Relaxed crystal structures

Si2ON2 (Aea2), relaxed in r2SCAN:
{"group": "Aea2", "cell": {"a": 5.367, "b": 8.815, "c": 4.831}, "sites": [["Si", "8b", 0.9101, 0.1723, 0.052], ["N", "8b", 0.8758, 0.2065, 0.4006], ["O", "4a", 0, 0, -0.0094]]}

Si2ON2 (Ima2), relaxed in r2SCAN:
{"group": "Ima2", "cell": {"a": 17.68, "b": 5.405, "c": 4.839}, "sites": [["Si", "8c", 0.0861, 0.909, 0.052], ["Si", "8c", 0.1625, 0.4071, 0.051], ["N", "8c", 0.1042, 0.8743, 0.3998], ["N", "8c", 0.1445, 0.3755, 0.3983], ["O", "4a", 0, 0, 0.9963], ["O", "4b", 0.25, 0.4833, 0.9909]]}
